Relaxed structures: P63/mmc InGaO3(0001) on Fd-3m Ge(111)

4 cells of InGaO3(0001) on 3 of Ge(111), with [2-1-10] along [1-21]; the film is strained by +4.3% and +4.3% in the plane and −3.9% along its normal. The learned potential PET-MAD placed the film on the substrate, for up to three pairs of terminations. DFT then relaxed up to 6 Å on each side of the interface, with the rest of the substrate held and the rest of the film rigid, and the same atoms of each slab alone.

The interface (12 Ga, 42 Ge, 3 H, 12 In and 36 O atoms), relaxed in r2SCAN+rVV10:
105
Lattice="0 6.9296 0 -6.0012 -3.4648 0 0 0 56" pbc="T T F"
H -5.991 1.156 7.054
H -1.99 1.156 7.054
H -3.99 4.621 7.054
Ge -5.992 1.157 8.596
Ge -1.992 1.157 8.596
Ge -3.992 4.622 8.596
Ge -5.993 -1.153 9.375
Ge -3.993 2.312 9.375
Ge -1.992 5.776 9.375
Ge -5.994 -1.154 11.82
Ge -3.993 2.311 11.82
Ge -1.993 5.775 11.82
Ge -3.994 0.001 12.642
Ge -5.994 3.465 12.642
Ge -1.993 3.465 12.642
Ge -4.001 0 15.091
Ge 0 0 15.091
Ge -2 3.465 15.091
Ge -4.001 -2.31 15.908
Ge -2 1.155 15.908
Ge 0 4.62 15.908
Ge -4.001 -2.31 18.358
Ge -2 1.155 18.358
Ge 0 4.62 18.358
Ge -2 -1.155 19.174
Ge -4.001 2.31 19.174
Ge 0 2.31 19.174
Ge -2 -1.155 21.625
Ge -4.001 2.31 21.625
Ge 0 2.31 21.625
Ge -4.001 0 22.441
Ge 0 0 22.441
Ge -2 3.465 22.441
Ge -4.024 -0.051 24.894
Ge -5.98 3.466 24.889
Ge -2.036 3.512 24.903
Ge -2.014 1.166 25.546
Ge -5.99 1.154 25.698
Ge -4.042 -2.326 25.889
Ge -2.102 1.217 27.93
Ge -5.951 1.177 28.152
Ge -4.079 4.556 28.466
Ge -2 -1.077 28.755
Ge -0.228 2.383 28.995
Ge -3.956 2.156 29.251
O -1.803 -0.736 30.573
O -1.09 2.792 30.643
Ga -2.363 1.168 31.026
Ga -1.143 4.574 31.473
O -5.884 1.995 32.562
O -2.483 0.868 32.84
O -2.407 4.214 32.832
O -5.484 -1.017 32.989
In -4.555 0.742 33.809
In -4.436 4.331 33.883
In -1.45 2.489 33.964
In -1.476 5.961 34.032
O -0.463 0.705 34.849
O -3.585 2.53 34.77
O -3.442 -0.917 34.854
O -0.506 4.227 34.904
Ga -3.499 -0.964 36.771
O -4.499 0.768 36.772
Ga -0.498 0.768 36.771
Ga -3.499 2.501 36.771
O -1.498 2.5 36.772
O -4.499 4.233 36.772
Ga -0.498 4.233 36.771
O -1.498 5.965 36.772
O -3.498 -0.965 38.683
O -0.497 0.767 38.683
O -3.498 2.5 38.683
O -0.497 4.232 38.683
In -4.497 0.767 39.659
In -1.497 2.499 39.659
In -4.497 4.232 39.659
In -1.497 5.964 39.659
O -5.497 -0.967 40.636
O -2.496 0.765 40.636
O -5.497 2.498 40.636
O -2.496 4.23 40.636
Ga -5.498 -0.966 42.548
O -4.498 0.766 42.548
Ga -2.498 0.767 42.548
Ga -5.498 2.499 42.548
O -1.497 2.498 42.548
O -4.498 4.231 42.548
Ga -2.498 4.232 42.548
O -1.497 5.963 42.548
O -5.457 -0.965 44.43
O -5.457 2.5 44.43
O -2.534 0.765 44.49
O -2.534 4.23 44.49
In -4.541 0.767 45.364
In -4.541 4.232 45.364
In -1.432 2.5 45.476
In -1.432 5.965 45.476
O -0.469 0.768 46.364
O -0.469 4.233 46.364
O -3.539 -0.964 46.506
O -3.539 2.501 46.506
Ga -3.784 -0.966 48.304
Ga -3.784 2.499 48.304
O -3.834 0.766 48.935
O -3.834 4.231 48.935

The strained slab of P63/mmc InGaO3(0001) alone (12 Ga, 12 In and 36 O atoms), relaxed in r2SCAN+rVV10:
60
Lattice="0 6.9296 0 -6.0012 -3.4648 0 0 0 32" pbc="T T F"
O -2.204 -0.964 6.749
O -2.204 2.501 6.749
Ga -2.246 0.768 7.371
Ga -2.246 4.233 7.371
O -2.473 0.769 9.164
O -2.473 4.233 9.164
O -5.542 -0.963 9.296
O -5.542 2.501 9.296
In -4.579 0.769 10.194
In -4.579 4.234 10.194
In -1.468 2.501 10.303
In -1.468 5.966 10.303
O -3.475 -0.963 11.176
O -0.554 0.769 11.236
O -3.475 2.501 11.176
O -0.554 4.234 11.236
Ga -3.511 -0.963 13.115
O -4.51 0.769 13.115
Ga -0.51 0.769 13.115
Ga -3.511 2.502 13.115
O -1.51 2.502 13.115
O -4.51 4.234 13.115
Ga -0.51 4.234 13.115
O -1.51 5.966 13.115
O -3.51 -0.964 15.027
O -0.509 0.769 15.027
O -3.51 2.501 15.027
O -0.509 4.233 15.027
In -4.509 0.768 16.002
In -1.509 2.501 16.002
In -4.509 4.233 16.002
In -1.509 5.966 16.002
O -5.509 -0.966 16.979
O -2.508 0.767 16.979
O -5.509 2.499 16.979
O -2.508 4.231 16.979
Ga -5.51 -0.964 18.891
O -4.51 0.767 18.892
Ga -2.509 0.768 18.891
Ga -5.51 2.501 18.891
O -1.509 2.5 18.892
O -4.51 4.232 18.892
Ga -2.509 4.233 18.891
O -1.509 5.965 18.892
O -5.469 -0.964 20.773
O -2.546 0.767 20.834
O -5.469 2.501 20.773
O -2.546 4.231 20.834
In -4.553 0.769 21.708
In -4.553 4.233 21.708
In -1.444 2.501 21.82
In -1.444 5.966 21.82
O -0.481 0.769 22.708
O -0.481 4.234 22.708
O -3.551 -0.963 22.849
O -3.551 2.502 22.849
Ga -3.796 -0.964 24.648
Ga -3.796 2.501 24.648
O -3.846 0.767 25.279
O -3.846 4.232 25.279
